Relaxed point defects in ZrGe2O6 (C2/c)

Each is one defect in a periodic cell, named by the atoms that it adds and removes. Nearby atoms may have rearranged, and its site needn't be the most stable one. Unless it was free, the lattice is the bulk crystal's, which may come from another functional.

Ge in place of one O atom (Ge17O47Zr8, charge +4), loosely relaxed in r2SCAN:
72
Lattice="-10.2395 0 0.0645 -1.8462 9.3567 5.3498 1.8462 9.3567 -5.3498" pbc="T T T"
O -4.676 9.278 -5.191
O -7.478 9.068 -4.742
Ge -5.945 8.233 -4.361
Ge -1.784 8.584 -4.193
Zr 1.189 10.215 -4.047
O 0.035 11.738 -3.893
Ge -4.384 10.741 -3.819
O -5.414 6.753 -3.651
O -0.125 8.768 -3.512
O -2.754 9.7 -3.132
O -5.583 9.411 -2.876
O -0.634 4.232 -2.164
O -8.276 9.852 -2.096
O -0.583 13.786 -2.137
O -3.289 5.239 -1.807
O -3.271 14.64 -1.842
O -8.198 7.007 -1.658
O -3.161 11.841 -1.551
Zr 0.49 8.2 -1.483
Ge -6.598 9.943 -1.466
O -1.004 6.986 -1.386
Ge -2.527 10.229 -1.387
Ge -7.77 5.35 -1.289
O -0.993 16.44 -1.278
O -3.103 2.523 -1.249
Zr -4.699 3.666 -1.194
Ge -1.599 5.347 -1.203
O -6.08 11.579 -1.186
Zr -4.741 13.044 -1.182
O -6.092 2.234 -1.094
Ge -1.622 14.806 -1.145
O -0.867 9.908 -0.884
Ge -7.837 14.93 -0.924
O -8.214 16.666 -0.73
O -6.156 5.156 -0.517
O -3.652 9.237 -0.475
O -6.158 14.562 -0.485
O -8.958 4.847 -0.04
O -6.446 8.933 -0.03
O -8.946 13.946 -0.01
O -1.538 5.065 0.523
O -9.305 8.658 0.583
O -1.58 14.435 0.564
O -4.206 13.422 0.824
O -4.184 4.101 0.885
Ge -7.647 8.497 1.171
Ge -3.598 8.732 1.207
Zr -0.421 10.331 1.164
O -8.986 11.393 1.246
O -1.87 11.644 1.209
O -4.285 7.127 1.31
O -4.238 16.341 1.264
Ge -2.493 3.993 1.525
Zr -5.486 5.628 1.48
O -7.408 6.738 1.501
Ge -8.657 13.09 1.499
Ge -2.527 13.249 1.465
Zr -5.617 14.963 1.549
Ge -8.515 5.254 1.599
O -1.919 8.817 1.857
O -7.016 13.375 2.141
O -7.141 4.309 2.209
O -4.563 9.836 2.182
O -9.874 5.314 2.677
O -7.344 9.199 2.742
O -9.822 13.624 2.711
O -10.132 9.783 3.246
Ge -8.468 9.998 3.818
Zr -1.502 8.463 3.882
Ge -4.495 10.224 3.883
O -2.852 9.946 4.57
O -5.567 9.227 4.891

Ge in place of one O atom (Ge17O47Zr8, charge -2), loosely relaxed in r2SCAN:
72
Lattice="-10.2395 0 0.0645 -1.8462 9.3567 5.3498 1.8462 9.3567 -5.3498" pbc="T T T"
O -4.773 9.391 -4.965
O -7.513 8.849 -4.474
Ge -5.854 8.497 -3.905
Ge -1.724 8.561 -3.905
O -7.509 11.842 -3.865
O -5.386 6.82 -3.828
Zr -8.897 10.456 -3.803
O -0.324 11.561 -3.686
O -0.049 8.753 -3.292
O -2.782 9.395 -2.777
O -0.537 4.304 -2.387
O -5.649 9.111 -2.271
O -3.243 5.2 -1.98
O -3.07 14.568 -1.993
O -8.345 9.893 -1.844
O -2.964 11.92 -1.518
Zr -4.703 3.633 -1.36
Ge -1.569 5.265 -1.364
Ge -7.631 5.425 -1.355
O -8.179 7.089 -1.398
Zr -4.59 13.107 -1.371
Ge -7.853 14.838 -1.423
Ge -2.53 10.255 -1.273
Ge -1.25 14.714 -1.263
O -0.969 6.905 -1.186
Zr -9.766 8.247 -1.239
Ge -6.662 10.1 -1.231
O -6.02 11.72 -1.24
O -6.153 2.346 -1.06
Ge -9.49 13.148 -0.986
O -5.988 5.265 -0.689
O -0.896 9.847 -0.662
O -6.127 14.588 -0.705
O -8.702 4.456 -0.358
O -3.688 9.651 -0.091
O -1.335 4.305 0.077
O -6.576 9.511 0.417
O -1.842 14.754 0.476
O -4.204 4.042 0.642
O -4.223 13.377 0.701
O -9.289 8.688 0.794
O -4.078 7.091 1.005
O -1.716 11.784 1.123
Ge -2.542 3.878 1.273
Ge -8.623 4.089 1.346
Ge -8.69 13.121 1.272
Ge -2.504 13.353 1.253
Zr -5.663 14.963 1.316
O -4.213 16.306 1.311
Zr -5.411 5.692 1.393
Ge -7.621 8.526 1.441
Ge -3.534 8.694 1.368
Zr -10.63 10.344 1.443
O -6.981 6.911 1.47
O -8.981 11.374 1.664
O -6.935 4.111 1.965
O -1.888 8.887 2.041
O -7.005 13.389 1.986
O -9.412 5.431 2.146
O -2.444 5.24 2.325
O -9.681 14.078 2.419
O -4.632 9.37 2.558
O -7.543 9.114 3.091
O -10.279 9.986 3.525
O -4.989 11.766 3.935
O -2.876 7.148 4.094
O -10.079 7.228 4.114
Zr -1.417 8.402 4.106
Ge -8.598 10.078 4.116
Ge -4.468 10.122 4.129
O -2.817 10.014 4.794
O -5.569 9.291 5.211

Ge in place of one O atom (Ge17O47Zr8, charge -4), loosely relaxed in r2SCAN:
72
Lattice="-10.2395 0 0.0645 -1.8462 9.3567 5.3498 1.8462 9.3567 -5.3498" pbc="T T T"
O -4.847 9.619 -5.069
O -7.509 8.813 -4.568
Ge -1.717 8.587 -3.983
Ge -5.813 8.694 -3.959
O -5.225 7.027 -3.914
Zr -8.855 10.421 -3.866
O -0.039 8.76 -3.422
O -2.845 9.334 -2.842
O -0.539 4.453 -2.378
O -0.533 13.914 -2.436
O -5.726 9.296 -2.328
O -3.286 5.28 -2.041
O -3.218 14.686 -2.018
O -8.184 7.169 -1.615
O -2.901 11.867 -1.552
O -1.172 7.099 -1.452
Zr -4.716 3.68 -1.431
Ge -1.63 5.434 -1.405
Ge -7.721 5.502 -1.372
Ge -1.562 14.899 -1.389
Zr -9.781 8.295 -1.252
Ge -2.645 10.148 -1.291
Ge -8.918 10.961 -1.264
Zr -4.552 13.01 -1.33
Ge -7.756 14.877 -1.287
O -5.997 2.27 -1.212
Ge -6.738 10.089 -1.041
O -5.679 11.558 -0.891
O -6.065 5.271 -0.72
O -6.069 14.568 -0.721
O -1.093 9.693 -0.61
O -8.819 4.829 -0.157
O -3.822 9.544 -0.132
O -8.831 14.278 -0.061
O -1.498 4.878 0.257
O -1.46 14.379 0.282
O -6.44 8.984 0.35
O -4.212 4.132 0.652
O -4.079 13.477 0.691
O -9.423 8.351 0.789
O -9.186 2.328 1.116
O -4.12 16.305 1.106
O -2.075 2.252 1.215
O -4.072 7.026 1.182
Zr -10.327 10.38 1.24
Ge -2.566 3.915 1.282
Zr -5.598 5.752 1.312
O -1.672 11.705 1.252
Ge -8.826 13.001 1.258
Ge -2.397 13.279 1.296
Zr -5.66 15.032 1.292
Ge -8.637 3.965 1.357
Ge -3.555 8.697 1.385
O -7.214 6.769 1.454
Ge -7.719 8.534 1.533
O -8.309 10.303 1.9
O -7.055 13.475 1.946
O -6.967 4.038 1.997
O -1.883 8.909 1.955
O -9.736 4.718 2.505
O -4.667 9.431 2.543
O -9.763 13.983 2.507
O -7.558 8.503 3.351
O -10.254 10.011 3.42
Ge -8.466 9.978 3.845
O -4.903 11.907 3.829
O -10.123 7.179 3.861
O -2.894 7.197 3.974
Zr -11.596 8.503 4.02
Ge -4.454 10.238 4.094
O -2.795 9.988 4.648
O -5.588 9.493 5.212

Ge in place of one O atom (Ge17O47Zr8, charge -1, atomic moments summing to 0.5 μB), loosely relaxed in r2SCAN:
72
Lattice="-10.2395 0 0.0645 -1.8462 9.3567 5.3498 1.8462 9.3567 -5.3498" pbc="T T T"
O -4.83 9.55 -4.908
O -7.51 8.773 -4.451
O -5.262 6.902 -3.88
Ge -5.824 8.555 -3.865
Ge -1.752 8.599 -3.899
Zr 1.334 10.405 -3.891
O -7.452 11.729 -3.898
O -0.225 11.652 -3.788
O -0.089 8.81 -3.261
O -2.84 9.325 -2.724
O -0.403 4.896 -2.593
O -5.695 9.027 -2.174
O -3.272 14.689 -2.081
O -3.216 5.251 -2.033
O -8.35 9.82 -1.854
Ge -7.705 5.333 -1.472
O -2.998 11.887 -1.495
Ge -7.84 14.635 -1.459
Ge -1.631 14.962 -1.471
Zr -4.608 3.664 -1.36
Ge -1.571 5.471 -1.409
O -8.396 6.943 -1.398
Zr -4.612 13.08 -1.416
O -6.005 11.707 -1.325
Zr -9.806 8.293 -1.189
Ge -6.696 10.11 -1.211
Ge -2.584 10.212 -1.232
O -8.423 16.323 -1.247
O -1.17 7.143 -1.107
O -6.054 2.392 -1.011
Ge -9.119 12.671 -0.977
O -6.04 5.289 -0.782
O -6.097 14.56 -0.737
O -0.938 9.936 -0.587
O -8.648 4.227 -0.474
O -3.717 9.594 -0.031
O -1.322 4.561 0.076
O -1.362 14.175 0.071
O -6.657 9.718 0.499
O -4.131 4.19 0.645
O -4.093 13.497 0.623
O -9.325 8.751 0.822
O -4.015 6.997 1.15
Zr -5.573 5.749 1.22
Ge -2.419 13.394 1.237
O -4.092 16.303 1.202
Ge -8.608 3.98 1.26
Ge -2.483 3.965 1.255
Ge -8.553 12.938 1.299
Zr -5.614 15 1.264
O -7.009 7.052 1.361
Ge -3.546 8.65 1.44
Ge -7.666 8.663 1.491
Zr -10.714 10.345 1.541
O -1.839 11.762 1.471
O -6.923 4.109 1.89
O -9.011 11.297 1.959
O -6.892 13.362 1.991
O -9.418 5.298 2.095
O -1.889 8.838 2.095
O -9.58 14.085 2.25
O -4.676 9.35 2.591
O -2.317 4.956 2.706
O -7.603 9.071 3.191
O -10.321 9.898 3.622
O -4.878 11.818 3.919
O -3.105 7.283 4.118
Ge -4.465 10.14 4.142
Ge -8.62 10.175 4.129
Zr -11.642 8.331 4.224
O -2.816 9.964 4.799
O -5.61 9.461 5.284

Ge in place of one O atom (Ge17O47Zr8, charge -3, atomic moments summing to 0.6 μB), loosely relaxed in r2SCAN:
72
Lattice="-10.2395 0 0.0645 -1.8462 9.3567 5.3498 1.8462 9.3567 -5.3498" pbc="T T T"
O -4.842 9.622 -5.054
O -7.509 8.802 -4.601
Zr 1.374 10.409 -4.061
O -5.232 7.007 -3.959
Ge -1.715 8.601 -4.008
Ge -5.816 8.67 -3.975
O -0.031 8.773 -3.425
O -2.809 9.349 -2.842
O -0.542 4.455 -2.376
O -0.548 13.892 -2.415
O -5.728 9.229 -2.328
O -3.293 5.298 -2.022
O -3.238 14.694 -2.012
O -8.207 7.181 -1.575
O -2.908 11.888 -1.546
Zr -4.723 3.691 -1.411
Ge -1.64 5.397 -1.385
O -1.14 7.064 -1.389
Ge -1.581 14.893 -1.384
Ge -7.732 5.511 -1.347
Zr 0.412 8.263 -1.343
Ge -2.604 10.18 -1.305
Zr -4.568 13.013 -1.33
Ge -7.754 14.861 -1.27
O -6.004 2.277 -1.211
Ge -8.89 11.009 -1.238
Ge -6.701 10.032 -1.034
O -5.728 11.558 -0.942
O -6.077 5.281 -0.704
O -1.008 9.783 -0.66
O -6.065 14.566 -0.714
O -8.836 4.789 -0.164
O -3.764 9.528 -0.163
O -8.842 14.224 -0.082
O -1.498 4.865 0.278
O -1.48 14.389 0.29
O -6.417 8.962 0.37
O -4.227 4.14 0.666
O -9.406 8.416 0.744
O -4.096 13.462 0.697
O -4.104 16.312 1.128
O -9.205 2.321 1.194
O -2.063 2.26 1.218
O -4.069 7.028 1.185
Ge -2.585 3.919 1.297
Zr -5.61 5.772 1.325
Zr -10.32 10.407 1.29
O -1.675 11.705 1.267
Ge -8.836 13.03 1.31
Ge -2.409 13.278 1.297
Zr -5.649 15.031 1.3
Ge -8.639 3.972 1.372
Ge -3.538 8.693 1.364
O -7.254 6.76 1.466
Ge -7.715 8.534 1.544
O -1.856 8.903 1.924
O -8.299 10.311 1.903
O -6.97 4.045 1.997
O -7.06 13.492 1.969
O -9.75 4.671 2.538
O -4.656 9.448 2.5
O -9.779 14.065 2.496
O -7.558 8.501 3.363
O -10.245 10.003 3.427
O -10.116 7.16 3.848
O -4.902 11.921 3.828
Ge -8.455 9.98 3.865
O -2.898 7.191 3.956
Zr -11.59 8.465 3.99
Ge -4.468 10.246 4.049
O -2.802 9.981 4.6
O -5.58 9.496 5.187

Ge in place of one Zr atom (Ge17O48Zr7, charge -2), loosely relaxed in r2SCAN:
72
Lattice="-10.2395 0 0.0645 -1.8462 9.3567 5.3498 1.8462 9.3567 -5.3498" pbc="T T T"
O -4.659 9.229 -5.158
O -7.448 8.679 -4.64
Ge -1.699 8.601 -4.063
Ge -5.826 8.559 -4.007
O -5.327 6.889 -3.757
Ge 1.221 10.561 -3.835
O -7.25 11.475 -3.656
O -0.155 8.468 -3.257
O -0.324 11.69 -3.228
O -2.77 9.565 -3.041
O -0.494 4.789 -2.454
O -5.634 9.37 -2.465
O -3.297 14.693 -1.951
O -3.266 5.239 -1.909
O -8.496 9.909 -1.872
O -8.365 6.92 -1.353
Ge -6.798 10.207 -1.44
Ge -2.567 10.187 -1.418
O -3.11 11.85 -1.428
Zr -4.662 3.631 -1.253
Ge -7.799 5.277 -1.278
Zr 0.413 8.255 -1.348
Zr -4.663 13.062 -1.272
Ge -7.763 14.832 -1.305
Ge -1.646 15.006 -1.34
Ge -1.613 5.384 -1.221
O -6.214 2.399 -1.097
O -6.176 11.818 -1.101
O -1.137 7.023 -0.894
O -6.122 5.211 -0.653
O -0.948 9.915 -0.721
O -6.102 14.639 -0.632
O -3.659 9.295 -0.361
O -8.796 4.301 -0.207
O -8.791 13.88 -0.229
O -6.576 9.373 0.116
O -1.466 4.332 0.177
O -1.43 14.194 0.199
O -4.156 13.484 0.749
O -4.194 4.083 0.764
O -9.315 8.742 0.763
O -4.083 6.927 1.118
Ge -3.503 8.577 1.23
O -9.096 11.497 1.234
O -4.213 16.342 1.18
Ge -7.62 8.634 1.301
Zr -0.472 10.321 1.301
Ge -2.47 13.349 1.339
Zr -5.61 5.701 1.35
O -1.893 11.704 1.424
Ge -8.627 13.169 1.363
Zr -5.636 15.034 1.412
Ge -8.652 3.777 1.471
Ge -2.552 3.896 1.509
O -7.108 6.966 1.491
O -1.849 8.74 1.872
O -6.997 13.404 2.049
O -6.98 4.106 2.053
O -4.667 9.402 2.266
O -9.708 4.826 2.419
O -9.766 13.94 2.464
O -2.358 5.088 2.792
O -7.415 9.389 2.873
O -10.191 9.927 3.388
O -5.057 11.727 3.822
O -10.197 7.096 3.933
Ge -4.382 10.103 3.859
Ge -8.536 10.087 4.027
Zr -1.452 8.472 4.064
O -3.109 7.333 4.196
O -2.681 10.109 4.194
O -5.419 9.291 5.034

Ge in place of one Zr atom (Ge17O48Zr7, charge -1, atomic moments summing to 0.9 μB), loosely relaxed in r2SCAN:
72
Lattice="-10.2395 0 0.0645 -1.8462 9.3567 5.3498 1.8462 9.3567 -5.3498" pbc="T T T"
O -4.714 9.364 -5.055
O -7.479 8.709 -4.564
O -7.339 11.499 -4.065
Ge -1.695 8.612 -4.016
Ge 1.351 10.445 -3.993
Ge -5.832 8.588 -3.938
O -5.289 6.925 -3.786
O -0.179 11.524 -3.819
O -0.058 8.716 -3.365
O -2.802 9.432 -2.921
O -0.499 4.729 -2.492
O -0.497 14.055 -2.49
O -5.662 9.35 -2.372
O -3.264 5.27 -1.963
O -3.279 14.598 -1.975
O -8.472 9.998 -1.92
O -8.283 7.095 -1.376
Zr 0.435 8.368 -1.385
O -3.182 11.77 -1.411
Ge -1.61 14.821 -1.369
Zr -4.655 3.662 -1.315
Ge -7.739 5.439 -1.309
Ge -1.599 5.458 -1.331
Ge -2.635 10.112 -1.32
Ge -6.808 10.183 -1.328
Zr -4.694 13.032 -1.316
Ge -7.753 14.78 -1.33
O -6.172 2.4 -1.175
O -6.26 11.84 -1.189
O -1.145 16.493 -1.203
O -1.11 7.119 -1.147
O -6.069 5.252 -0.682
O -0.976 9.947 -0.681
O -6.087 14.643 -0.678
O -8.794 4.504 -0.261
O -8.791 13.84 -0.264
O -3.702 9.238 -0.234
O -1.408 4.622 0.192
O -1.431 14.031 0.182
O -6.61 9.478 0.273
O -4.167 4.083 0.711
O -4.196 13.46 0.709
O -9.34 8.766 0.753
O -4.104 16.314 1.196
Ge -2.491 3.84 1.336
Zr -5.603 5.666 1.349
O -4.082 6.921 1.28
O -9.184 11.568 1.331
Ge -2.527 13.271 1.322
Ge -8.681 3.814 1.351
O -7.118 6.928 1.443
Ge -7.67 8.588 1.353
Ge -3.534 8.578 1.381
Zr -0.495 10.336 1.357
Ge -8.641 13.226 1.369
Zr -5.605 15.064 1.36
O -2.01 11.612 1.491
O -7.011 4.066 1.99
O -1.875 8.765 2.006
O -6.981 13.427 2
O -9.73 4.763 2.404
O -4.602 9.474 2.45
O -9.714 14.147 2.416
O -7.498 9.246 2.967
O -10.236 9.92 3.451
O -4.944 11.825 3.911
O -10.171 7.067 3.965
Zr -1.426 8.369 4.096
Ge -8.568 10.099 4.067
Ge -4.401 10.168 4.053
O -2.746 10.007 4.671
O -5.548 9.346 5.103
